Relaxed surfaces of Li3Pt3As2 (Cmcm)

Miller indices refer to the conventional cell with roughly a = 4.3 Å, b = 9.1 Å, c = 12.9 Å. A slab's termination, or an adsorbate's site, needn't be the most stable one. Unless it was free, the lattice is the bulk crystal's, which may come from another functional.

A (001) slab (4 As, 6 Li and 6 Pt atoms), relaxed in RPBE:
16
Lattice="4.3052 0 0 2.1526 4.5655 0 0 0 25.576" pbc="T T F"
Pt 4.305 1.31 7.371
As 2.153 2.504 7.443
Li 4.305 4.182 7.592
Pt 2.153 3.929 9.476
Li 4.305 2.152 9.613
As 2.153 2.348 11.344
Li 4.305 4.054 11.523
Pt 4.305 1.082 11.937
Pt 2.153 3.483 13.639
Li 2.153 0.511 14.053
As 4.305 2.218 14.232
Li 2.153 2.413 15.963
Pt 4.305 0.637 16.1
Li 2.153 0.384 17.984
As 4.305 2.062 18.133
Pt 2.153 3.256 18.205

A (001) slab with S added as an adsorbate (8 As, 12 Li, 12 Pt and 1 S atoms), relaxed in RPBE with the first 22 atoms held:
33
Lattice="2.1526 4.5655 0 -6.4578 4.5655 0 0 0 25.576" pbc="T T F"
Pt 0 1.31 6.121
Pt -2.153 5.875 6.121
As -2.153 2.504 6.193
As -4.305 7.069 6.193
Li -4.305 4.182 6.342
Li 0 4.182 6.342
Pt -2.153 3.929 8.226
Pt -4.305 8.494 8.226
Li 0 2.152 8.363
Li -2.153 6.718 8.363
As -2.153 2.348 10.094
As -4.305 6.913 10.094
Li -4.305 4.054 10.273
Li 0 4.054 10.273
Pt 0 1.082 10.687
Pt -2.153 5.648 10.687
Pt -2.153 3.483 12.389
Pt -4.305 8.049 12.389
Li -4.305 5.077 12.803
Li 0 5.077 12.803
As 0 2.218 12.982
As -2.153 6.783 12.982
Li -2.209 2.317 14.726
Pt -2.15 5.174 14.78
Li -4.229 6.949 14.823
Pt -0.003 0.691 14.881
As 0.031 2.404 16.671
As -2.198 6.654 16.789
Pt -2.252 3.401 16.889
Pt -4.196 8.073 17.121
Li -0.015 5.166 17.338
Li -4.24 5.199 17.674
S -0.036 0.899 18.489

A (001) slab with S added as an adsorbate (8 As, 12 Li, 12 Pt and 1 S atoms), relaxed in RPBE with the first 22 atoms held:
33
Lattice="2.1526 4.5655 0 -6.4578 4.5655 0 0 0 25.576" pbc="T T F"
Pt 0 1.31 6.121
Pt -2.153 5.875 6.121
As -2.153 2.504 6.193
As -4.305 7.069 6.193
Li -4.305 4.182 6.342
Li 0 4.182 6.342
Pt -2.153 3.929 8.226
Pt -4.305 8.494 8.226
Li 0 2.152 8.363
Li -2.153 6.718 8.363
As -2.153 2.348 10.094
As -4.305 6.913 10.094
Li -4.305 4.054 10.273
Li 0 4.054 10.273
Pt 0 1.082 10.687
Pt -2.153 5.648 10.687
Pt -2.153 3.483 12.389
Pt -4.305 8.049 12.389
Li -4.305 5.077 12.803
Li 0 5.077 12.803
As 0 2.218 12.982
As -2.153 6.783 12.982
Pt -2.115 5.089 14.735
Li -4.279 7.003 14.732
Pt 0.02 0.648 14.843
Li -2.177 2.353 14.837
Li -4.245 4.986 16.612
As 0.093 2.352 16.68
As -1.416 5.667 16.975
Pt -4.228 7.915 17.033
Pt -2.128 3.281 17.211
Li 0.878 5.177 18.09
S -2.253 7.576 18.183

A (001) slab (8 As, 12 Li and 12 Pt atoms), relaxed in RPBE with the first 22 atoms held:
32
Lattice="2.1526 4.5655 0 -6.4578 4.5655 0 0 0 25.576" pbc="T T F"
Pt 0 1.31 6.121
Pt -2.153 5.875 6.121
As -2.153 2.504 6.193
As -4.305 7.069 6.193
Li -4.305 4.182 6.342
Li 0 4.182 6.342
Pt -2.153 3.929 8.226
Pt -4.305 8.494 8.226
Li 0 2.152 8.363
Li -2.153 6.718 8.363
As -2.153 2.348 10.094
As -4.305 6.913 10.094
Li -4.305 4.054 10.273
Li 0 4.054 10.273
Pt 0 1.082 10.687
Pt -2.153 5.648 10.687
Pt -2.153 3.483 12.389
Pt -4.305 8.049 12.389
Li -4.305 5.077 12.803
Li 0 5.077 12.803
As 0 2.218 12.982
As -2.153 6.783 12.982
Li -2.154 2.426 14.715
Li -4.305 6.994 14.721
Pt 0.003 0.644 14.851
Pt -2.157 5.207 14.851
Li -4.303 4.965 16.745
Li -0.003 4.954 16.701
As 0 2.064 16.89
As -2.156 6.64 16.882
Pt -2.154 3.253 16.959
Pt -4.308 7.83 16.965
